Relaxed point defects in Sr3B2N4 (Pm-3m)

Each is one defect in a periodic cell, named by the atoms that it adds and removes. Nearby atoms may have rearranged, and its site needn't be the most stable one. Unless it was free, the lattice is the bulk crystal's, which may come from another functional.

Na in place of one Sr atom (B12N24NaSr17, charge -1), loosely relaxed in r2SCAN:
54
Lattice="7.6346 7.6346 0 7.6346 0 -7.6346 0 7.6346 -7.6346" pbc="T T T"
N 11.454 11.448 -13.932
Sr 9.57 9.583 -13.33
Sr 13.328 13.323 -13.332
N 7.636 7.632 -12.823
B 7.634 7.635 -11.482
N 11.45 8.975 -11.455
N 8.975 11.452 -11.456
N 13.932 11.455 -11.456
N 11.458 13.932 -11.458
N 7.631 7.638 -10.141
Sr 5.611 5.602 -9.665
Sr 9.656 5.61 -9.665
Sr 5.615 9.666 -9.655
Sr 9.663 9.677 -9.667
Sr 13.336 9.579 -9.571
Sr 9.577 13.33 -9.577
N 11.452 11.458 -8.974
Na 7.634 0.001 -7.633
N 7.637 2.448 -7.632
B 3.818 3.818 -7.636
B 7.639 3.789 -7.638
N 7.642 5.13 -7.645
N 2.447 7.64 -7.637
B 3.788 7.637 -7.637
N 5.13 7.636 -7.637
Sr 7.636 7.637 -7.634
N 10.141 7.636 -7.634
B 11.483 7.634 -7.634
N 12.824 7.631 -7.634
N 7.63 10.141 -7.627
B 7.634 11.482 -7.634
N 7.636 12.823 -7.64
N 3.818 3.813 -6.297
Sr 5.702 1.942 -5.697
Sr 1.942 5.698 -5.694
Sr 5.607 5.596 -5.602
Sr 9.655 5.609 -5.615
Sr 5.62 9.664 -5.61
Sr 9.661 9.668 -5.606
N 7.641 7.632 -5.131
B 3.818 0.001 -3.819
N 3.813 1.34 -3.814
B 0.001 3.818 -3.819
N 1.34 3.815 -3.818
N 6.298 3.819 -3.814
B 7.637 3.818 -3.818
N 3.823 6.298 -3.816
B 3.819 7.636 -3.818
B 7.638 7.636 -3.789
N 7.636 7.64 -2.448
Sr 1.942 1.95 -1.936
Sr 5.693 5.689 -1.944
N 3.82 3.822 -1.339
B 3.82 3.818 -0.001

Na in place of one Sr atom (B12N24NaSr17, charge +1), loosely relaxed in r2SCAN:
54
Lattice="7.6346 7.6346 0 7.6346 0 -7.6346 0 7.6346 -7.6346" pbc="T T T"
N 11.453 11.451 -13.932
Sr 9.598 9.595 -13.339
Sr 13.312 13.309 -13.341
N 7.639 7.632 -12.825
B 7.635 7.634 -11.485
N 11.452 8.975 -11.451
N 8.975 11.454 -11.454
N 13.933 11.456 -11.45
N 11.452 13.933 -11.453
N 7.63 7.637 -10.144
Sr 5.603 5.593 -9.677
Sr 9.666 5.598 -9.675
Sr 5.605 9.666 -9.659
Sr 9.677 9.678 -9.687
Sr 13.323 9.583 -9.574
Sr 9.587 13.325 -9.577
N 11.452 11.458 -8.976
N 7.634 2.448 -7.626
B 3.819 3.819 -7.638
B 7.639 3.789 -7.634
N 7.643 5.131 -7.634
N 2.448 7.637 -7.633
B 3.788 7.638 -7.635
N 5.13 7.641 -7.63
Sr 7.63 7.634 -7.628
N 10.141 7.635 -7.626
B 11.484 7.634 -7.631
N 12.824 7.634 -7.63
N 7.629 10.142 -7.62
B 7.634 11.484 -7.631
N 7.638 12.825 -7.633
N 3.819 3.814 -6.3
Sr 5.695 1.938 -5.69
Sr 1.94 5.698 -5.692
Sr 5.59 5.587 -5.614
Sr 9.654 5.612 -5.61
Sr 5.617 9.657 -5.597
Sr 9.681 9.683 -5.614
N 7.643 7.629 -5.123
B 3.817 0.002 -3.82
N 3.816 1.341 -3.815
B 0.002 3.82 -3.819
N 1.341 3.818 -3.817
N 6.297 3.819 -3.812
B 7.636 3.819 -3.819
N 3.82 6.297 -3.814
B 3.819 7.636 -3.818
B 7.638 7.635 -3.783
N 7.634 7.64 -2.443
Sr 1.953 1.956 -1.957
Sr 5.681 5.688 -1.957
N 3.82 3.822 -1.339
Na 0.001 0.001 0
B 3.819 3.819 -0.001

Na in place of one Sr atom (B12N24NaSr17, atomic moments summing to 0.7 μB), relaxed in r2SCAN:
54
Lattice="7.6346 7.6346 0 7.6346 0 -7.6346 0 7.6346 -7.6346" pbc="T T T"
N 11.454 11.45 -13.933
Sr 9.581 9.588 -13.325
Sr 13.32 13.317 -13.325
N 7.638 7.633 -12.828
B 7.635 7.636 -11.488
N 11.45 8.975 -11.454
N 8.975 11.453 -11.455
N 13.932 11.455 -11.455
N 11.456 13.932 -11.456
N 7.63 7.639 -10.148
Sr 5.602 5.596 -9.672
Sr 9.652 5.608 -9.675
Sr 5.611 9.659 -9.666
Sr 9.673 9.679 -9.673
Sr 13.332 9.58 -9.578
Sr 9.58 13.331 -9.58
N 11.452 11.457 -8.973
Na 7.634 0.001 -7.634
N 7.636 2.446 -7.632
B 3.818 3.818 -7.636
B 7.639 3.787 -7.637
N 7.642 5.129 -7.642
N 2.446 7.639 -7.637
B 3.787 7.637 -7.637
N 5.129 7.636 -7.637
Sr 7.637 7.639 -7.635
N 10.142 7.636 -7.634
B 11.484 7.634 -7.635
N 12.825 7.631 -7.635
N 7.631 10.142 -7.63
B 7.634 11.484 -7.635
N 7.636 12.825 -7.64
N 3.818 3.814 -6.298
Sr 5.696 1.943 -5.69
Sr 1.942 5.696 -5.69
Sr 5.599 5.59 -5.603
Sr 9.658 5.61 -5.607
Sr 5.618 9.663 -5.597
Sr 9.674 9.674 -5.597
N 7.642 7.633 -5.123
B 3.818 0.002 -3.819
N 3.815 1.341 -3.816
B 0.001 3.818 -3.819
N 1.34 3.816 -3.818
N 6.297 3.82 -3.815
B 7.636 3.819 -3.818
N 3.823 6.297 -3.816
B 3.819 7.636 -3.818
B 7.637 7.636 -3.783
N 7.634 7.638 -2.443
Sr 1.954 1.957 -1.945
Sr 5.686 5.683 -1.945
N 3.821 3.822 -1.339
B 3.82 3.818 -0.001

Na in place of one Sr atom (B12N24NaSr17, charge +3), relaxed in r2SCAN:
54
Lattice="7.6346 7.6346 0 7.6346 0 -7.6346 0 7.6346 -7.6346" pbc="T T T"
Sr 7.665 7.664 -15.158
Na 9.753 9.755 -14.075
N 11.501 11.502 -14.104
Sr 13.225 13.224 -13.229
N 7.423 7.421 -12.69
N 10.448 9.503 -11.762
N 9.504 10.439 -11.763
B 10.719 8.165 -11.589
B 8.168 10.712 -11.587
B 7.585 7.585 -11.375
N 13.893 11.346 -11.433
B 15.232 11.443 -11.429
N 11.348 13.894 -11.433
B 11.443 15.234 -11.43
N 7.705 7.704 -10.043
Sr 5.586 5.581 -9.649
Sr 9.641 5.711 -9.627
Sr 5.708 9.63 -9.623
Sr 13.372 9.625 -9.536
Sr 9.628 13.376 -9.532
Sr 9.577 9.586 -9.173
N 11.408 11.405 -8.868
N 7.611 2.493 -7.767
N 2.491 7.618 -7.764
B 7.608 3.823 -7.656
B 3.822 7.611 -7.655
N 12.792 7.652 -7.703
N 7.658 12.791 -7.704
N 7.603 5.155 -7.553
N 5.154 7.602 -7.556
B 11.461 7.623 -7.584
B 7.624 11.46 -7.58
B 3.839 3.838 -7.525
Sr 7.617 7.616 -7.536
N 10.124 7.611 -7.484
N 7.609 10.123 -7.475
N 3.877 3.878 -6.182
Sr 9.641 5.519 -5.656
Sr 5.513 9.649 -5.654
Sr 5.679 1.958 -5.605
Sr 1.951 5.677 -5.61
Sr 5.685 5.696 -5.63
Sr 9.646 9.651 -5.49
N 7.582 7.572 -5.079
N 3.903 1.306 -3.786
N 6.991 3.674 -3.837
N 1.303 3.905 -3.784
N 3.682 6.988 -3.845
B 7.616 7.612 -3.746
N 7.629 7.628 -2.409
Sr 2.054 2.062 -2.053
Sr 5.755 5.743 -1.932
N 3.936 3.933 -1.515
B 3.912 3.912 -0.17

Na in place of one Sr atom (B12N24NaSr17, charge +2, atomic moments summing to 0.7 μB), loosely relaxed in r2SCAN:
54
Lattice="7.6346 7.6346 0 7.6346 0 -7.6346 0 7.6346 -7.6346" pbc="T T T"
Sr 7.665 7.663 -15.157
Na 9.751 9.752 -14.079
N 11.495 11.494 -14.106
Sr 13.233 13.23 -13.233
N 7.427 7.422 -12.689
N 10.449 9.512 -11.771
N 9.511 10.45 -11.771
B 10.706 8.171 -11.566
B 8.17 10.706 -11.565
B 7.605 7.605 -11.377
N 13.885 11.342 -11.437
B 15.224 11.439 -11.433
N 11.344 13.886 -11.438
B 11.44 15.226 -11.434
N 7.75 7.754 -10.049
Sr 5.588 5.583 -9.667
Sr 9.634 5.703 -9.614
Sr 5.699 9.629 -9.612
Sr 13.378 9.626 -9.511
Sr 9.625 13.38 -9.511
Sr 9.584 9.584 -9.149
N 11.42 11.421 -8.885
N 7.605 2.49 -7.752
N 2.491 7.608 -7.753
B 7.607 3.821 -7.661
B 3.823 7.607 -7.661
N 12.793 7.644 -7.698
N 7.648 12.792 -7.702
N 7.61 5.155 -7.58
N 5.156 7.606 -7.58
B 11.462 7.622 -7.577
B 7.622 11.461 -7.575
B 3.837 3.837 -7.54
Sr 7.62 7.62 -7.548
N 10.126 7.616 -7.469
N 7.613 10.125 -7.464
N 3.871 3.87 -6.196
Sr 9.643 5.521 -5.669
Sr 5.693 5.694 -5.67
Sr 5.517 9.644 -5.668
Sr 5.667 1.943 -5.614
Sr 1.943 5.664 -5.616
Sr 9.642 9.646 -5.499
N 7.562 7.555 -5.08
N 3.898 1.297 -3.785
N 6.999 3.668 -3.819
N 1.295 3.9 -3.785
N 3.669 7.001 -3.819
B 7.61 7.606 -3.746
N 7.646 7.646 -2.408
Sr 2.06 2.061 -2.032
Sr 5.756 5.752 -1.924
N 3.931 3.932 -1.518
B 3.905 3.904 -0.173
